Relaxed structures: Immm Sr2PdO3(001) on R3m BaTiO3(11-20)

5 cells of Sr2PdO3(001) on 3 of BaTiO3(11-20), with [010] along [1-10-1]; the film is strained by +0.2% and −3.4% in the plane and +1.0% along its normal. The learned potential PET-MAD placed the film on the substrate, for up to three pairs of terminations. DFT then relaxed up to 6 Å on each side of the interface, with the rest of the substrate held and the rest of the film rigid, and the same atoms of each slab alone.

The interface (21 Ba, 123 O, 20 Pd, 40 Sr and 21 Ti atoms), relaxed in r2SCAN+rVV10:
225
Lattice="4.0016 0 0 0.046 16.9934 0 0 0 60.48" pbc="T T F"
O 1.975 4.232 7.767
O 1.99 9.896 7.767
O 2.006 15.561 7.767
Ba 3.998 5.642 8.8
Ba 4.013 11.307 8.8
Ba 4.028 16.971 8.8
O 3.96 2.667 8.943
O 3.976 8.331 8.943
O 3.991 13.996 8.943
Ti 2.004 3.031 9.023
Ti 2.02 8.695 9.023
Ti 2.035 14.36 9.023
O 1.957 1.244 10.283
O 1.973 6.909 10.283
O 1.988 12.573 10.283
O 1.97 4.158 10.434
O 1.986 9.822 10.434
O 2.001 15.487 10.434
Ti 2.058 0.079 11.741
O 3.941 5.612 11.745
Ti 2.073 5.744 11.741
O 3.956 11.277 11.745
Ti 2.089 11.408 11.741
O 3.971 16.941 11.745
Ba 4.006 2.823 11.797
Ba 4.021 8.488 11.797
Ba 4.037 14.152 11.797
O 1.961 1.338 13.162
O 1.969 4.17 13.197
O 1.977 7.002 13.162
O 1.984 9.834 13.197
O 1.992 12.666 13.162
O 2 15.499 13.197
O 3.941 2.771 14.593
Ti 2.047 2.886 14.593
Ba 4.014 5.661 14.593
O 3.957 8.436 14.593
Ti 2.062 8.551 14.593
Ba 4.03 11.325 14.593
O 3.972 14.1 14.593
Ti 2.077 14.215 14.593
Ba 4.045 16.99 14.593
O 1.961 1.338 16.024
O 1.969 4.17 15.989
O 1.977 7.002 16.024
O 1.984 9.834 15.989
O 1.992 12.666 16.024
O 2 15.499 15.989
Ti 2.039 0.054 17.42
Ba 4.007 2.829 17.42
O 3.949 5.604 17.42
Ti 2.054 5.718 17.42
Ba 4.022 8.493 17.42
O 3.964 11.268 17.42
Ti 2.07 11.383 17.42
Ba 4.037 14.157 17.42
O 3.979 16.933 17.42
O 1.961 1.338 18.816
O 1.977 7.002 18.816
O 1.992 12.666 18.816
O 1.969 4.17 18.851
O 1.984 9.834 18.851
O 2 15.499 18.851
O 3.941 2.771 20.247
Ti 2.047 2.886 20.247
Ba 4.014 5.661 20.247
O 3.957 8.436 20.247
Ti 2.062 8.551 20.247
Ba 4.03 11.325 20.247
O 3.972 14.1 20.247
Ti 2.077 14.215 20.247
Ba 4.045 16.99 20.247
O 1.968 4.165 21.618
O 1.982 9.83 21.631
O 1.998 15.483 21.61
O 1.959 1.346 21.729
O 1.976 7.016 21.732
O 1.992 12.663 21.723
Ba 0.009 2.798 23.033
Ba 4.023 8.445 23.039
Ba 4.037 14.139 23.004
Ti 2.068 0.066 23.133
O 3.932 5.603 23.093
Ti 2.088 5.719 23.133
O 3.948 11.249 23.097
Ti 2.097 11.372 23.091
O 3.961 16.925 23.086
O 2.001 15.427 24.345
O 1.975 4.109 24.371
O 1.983 9.793 24.405
O 1.94 1.185 24.626
O 1.964 6.872 24.623
O 1.972 12.5 24.607
Ti 2.039 2.952 25.734
Ti 2.06 14.249 25.68
O 3.933 2.635 25.845
O 3.962 8.337 25.845
Ti 2.033 8.624 25.75
O 3.972 13.971 25.771
Ba 4.008 11.245 26.147
Ba 3.989 5.626 26.319
Ba 4.018 16.864 26.316
O 1.99 15.4 27.035
O 1.958 4.125 27.068
O 1.978 9.77 27.122
O 3.974 6.345 29.045
O 3.99 13.066 29.188
O 4.002 16.667 29.173
Sr 1.976 8.146 29.348
O 3.964 2.939 29.387
O 3.982 9.77 29.382
Sr 1.993 14.822 29.387
Sr 1.959 1.304 29.495
Sr 1.968 4.583 29.468
Sr 1.986 11.366 29.469
Pd 3.973 6.377 31.163
O 1.972 6.365 31.273
O 1.981 9.69 31.312
O 1.99 13.078 31.31
Pd 3.99 13.121 31.256
O 2 16.48 31.271
Pd 4.001 16.625 31.257
O 1.963 2.875 31.368
Pd 3.964 2.97 31.397
Pd 3.982 9.771 31.389
Sr 1.958 1.232 33.242
Sr 1.967 4.662 33.204
Sr 1.976 8.035 33.196
Sr 1.985 11.434 33.229
Sr 1.994 14.825 33.177
O 3.973 6.359 33.252
O 3.991 13.16 33.332
O 4.001 16.555 33.322
O 3.964 2.971 33.443
O 3.982 9.751 33.437
O 1.958 1.264 35.685
O 1.967 4.663 35.685
O 1.976 8.062 35.685
O 1.986 11.46 35.685
O 1.995 14.859 35.685
Sr 3.963 2.934 35.839
Sr 3.973 6.332 35.839
Sr 3.982 9.731 35.839
Sr 3.991 13.13 35.839
Sr 4 16.528 35.839
Pd 1.956 1.292 37.741
Pd 1.965 4.691 37.741
Pd 1.974 8.09 37.741
Pd 1.983 11.489 37.741
Pd 1.993 14.887 37.741
O 3.955 1.168 37.753
O 3.964 4.567 37.753
O 3.973 7.965 37.753
O 3.982 11.364 37.753
O 3.992 14.763 37.753
Sr 3.962 2.933 39.65
Sr 3.971 6.332 39.65
Sr 3.98 9.731 39.65
Sr 3.989 13.129 39.65
Sr 3.998 16.528 39.65
O 1.958 1.265 39.802
O 1.967 4.663 39.802
O 1.976 8.062 39.802
O 1.985 11.461 39.802
O 1.994 14.859 39.802
O 3.963 2.964 42.138
O 3.973 6.362 42.138
O 3.982 9.761 42.138
O 3.991 13.16 42.138
O 4 16.558 42.138
Sr 1.958 1.234 42.292
Sr 1.967 4.633 42.292
Sr 1.976 8.032 42.292
Sr 1.986 11.43 42.292
Sr 1.995 14.829 42.292
O 1.959 2.868 44.207
Pd 3.961 2.992 44.195
O 1.968 6.266 44.207
Pd 3.97 6.391 44.195
O 1.977 9.665 44.207
Pd 3.979 9.789 44.195
O 1.986 13.064 44.207
Pd 3.989 13.188 44.195
O 1.996 16.462 44.207
Pd 3.998 16.587 44.195
Sr 1.956 1.234 46.103
Sr 1.965 4.633 46.103
Sr 1.974 8.031 46.103
Sr 1.984 11.43 46.103
Sr 1.993 14.829 46.103
O 3.963 2.964 46.255
O 3.972 6.363 46.255
O 3.982 9.761 46.255
O 3.991 13.16 46.255
O 4 16.559 46.255
O 1.96 1.266 48.573
O 1.97 4.665 48.573
O 1.979 8.064 48.573
O 1.988 11.462 48.573
O 1.997 14.861 48.573
Sr 3.96 2.932 48.739
Sr 3.969 6.331 48.739
Sr 3.978 9.729 48.739
Sr 3.988 13.128 48.739
Sr 3.997 16.527 48.739
Pd 1.959 1.291 50.627
Pd 1.968 4.689 50.627
Pd 1.977 8.088 50.627
Pd 1.986 11.487 50.627
Pd 1.995 14.885 50.627
O 3.958 1.16 50.692
O 3.968 4.558 50.692
O 3.977 7.957 50.692
O 3.986 11.356 50.692
O 3.995 14.754 50.692
Sr 3.963 2.932 52.547
Sr 3.972 6.331 52.547
Sr 3.981 9.729 52.547
Sr 3.99 13.128 52.547
Sr 4 16.527 52.547
O 1.959 1.269 52.669
O 1.968 4.667 52.669
O 1.977 8.066 52.669
O 1.987 11.465 52.669
O 1.996 14.863 52.669

The strained slab of Immm Sr2PdO3(001) alone (60 O, 20 Pd and 40 Sr atoms), relaxed in r2SCAN+rVV10:
120
Lattice="4.0016 0 0 0.046 16.9934 0 0 0 38.4" pbc="T T F"
O 3.965 2.965 7.492
O 3.974 6.363 7.492
O 3.983 9.761 7.492
O 3.992 13.16 7.492
O 4.001 16.559 7.492
Sr 1.958 1.231 7.644
Sr 1.968 4.63 7.644
Sr 1.978 8.029 7.644
Sr 1.985 11.426 7.644
Sr 1.995 14.825 7.644
O 1.964 2.86 9.497
Pd 3.965 2.987 9.537
O 1.973 6.261 9.497
Pd 3.974 6.385 9.537
O 1.982 9.664 9.497
Pd 3.983 9.781 9.537
O 1.991 13.06 9.497
Pd 3.992 13.182 9.537
O 2 16.458 9.497
Pd 4.001 16.581 9.537
Sr 1.958 1.235 11.44
Sr 1.969 4.634 11.44
Sr 1.977 8.033 11.44
Sr 1.986 11.431 11.439
Sr 1.995 14.83 11.44
O 3.965 2.966 11.601
O 3.974 6.364 11.601
O 3.983 9.762 11.601
O 3.992 13.161 11.601
O 4.001 16.56 11.601
O 1.959 1.263 13.913
O 1.968 4.662 13.913
O 1.978 8.06 13.913
O 1.987 11.459 13.913
O 1.996 14.858 13.913
Sr 3.964 2.933 14.067
Sr 3.974 6.331 14.067
Sr 3.983 9.73 14.067
Sr 3.992 13.129 14.067
Sr 4.001 16.527 14.067
O 3.956 1.167 15.982
Pd 1.957 1.291 15.97
O 3.965 4.566 15.982
Pd 1.966 4.69 15.97
O 3.974 7.964 15.982
Pd 1.975 8.089 15.97
O 3.983 11.363 15.982
Pd 1.984 11.487 15.97
O 3.993 14.762 15.982
Pd 1.994 14.886 15.97
Sr 3.963 2.932 17.878
Sr 3.972 6.331 17.878
Sr 3.981 9.729 17.878
Sr 3.99 13.128 17.878
Sr 3.999 16.527 17.878
O 1.959 1.263 18.031
O 1.968 4.662 18.031
O 1.977 8.061 18.031
O 1.986 11.46 18.031
O 1.996 14.858 18.031
O 3.965 2.962 20.367
O 3.974 6.361 20.367
O 3.983 9.76 20.367
O 3.992 13.158 20.367
O 4.001 16.557 20.367
Sr 1.959 1.233 20.521
Sr 1.968 4.632 20.521
Sr 1.978 8.03 20.521
Sr 1.987 11.429 20.521
Sr 1.996 14.828 20.521
O 1.96 2.866 22.435
Pd 3.962 2.991 22.423
O 1.969 6.265 22.435
Pd 3.971 6.389 22.423
O 1.978 9.664 22.435
Pd 3.981 9.788 22.423
O 1.987 13.062 22.435
Pd 3.99 13.187 22.423
O 1.997 16.461 22.435
Pd 3.999 16.585 22.423
Sr 1.957 1.233 24.332
Sr 1.966 4.631 24.332
Sr 1.976 8.03 24.332
Sr 1.985 11.429 24.332
Sr 1.994 14.828 24.332
O 3.964 2.963 24.484
O 3.973 6.362 24.484
O 3.983 9.76 24.484
O 3.992 13.159 24.484
O 4.001 16.558 24.484
O 1.961 1.265 26.801
O 1.971 4.664 26.801
O 1.98 8.062 26.801
O 1.989 11.461 26.801
O 1.998 14.86 26.801
Sr 3.961 2.931 26.967
Sr 3.97 6.33 26.967
Sr 3.98 9.728 26.967
Sr 3.989 13.127 26.967
Sr 3.998 16.526 26.967
O 3.959 1.158 28.92
Pd 1.96 1.29 28.856
O 3.969 4.557 28.92
Pd 1.969 4.688 28.856
O 3.978 7.956 28.92
Pd 1.978 8.087 28.856
O 3.987 11.354 28.92
Pd 1.987 11.486 28.856
O 3.996 14.753 28.92
Pd 1.997 14.884 28.856
Sr 3.964 2.931 30.776
Sr 3.973 6.33 30.776
Sr 3.982 9.728 30.776
Sr 3.992 13.127 30.776
Sr 4.001 16.526 30.776
O 1.96 1.268 30.898
O 1.969 4.666 30.898
O 1.979 8.065 30.898
O 1.988 11.463 30.898
O 1.997 14.862 30.898
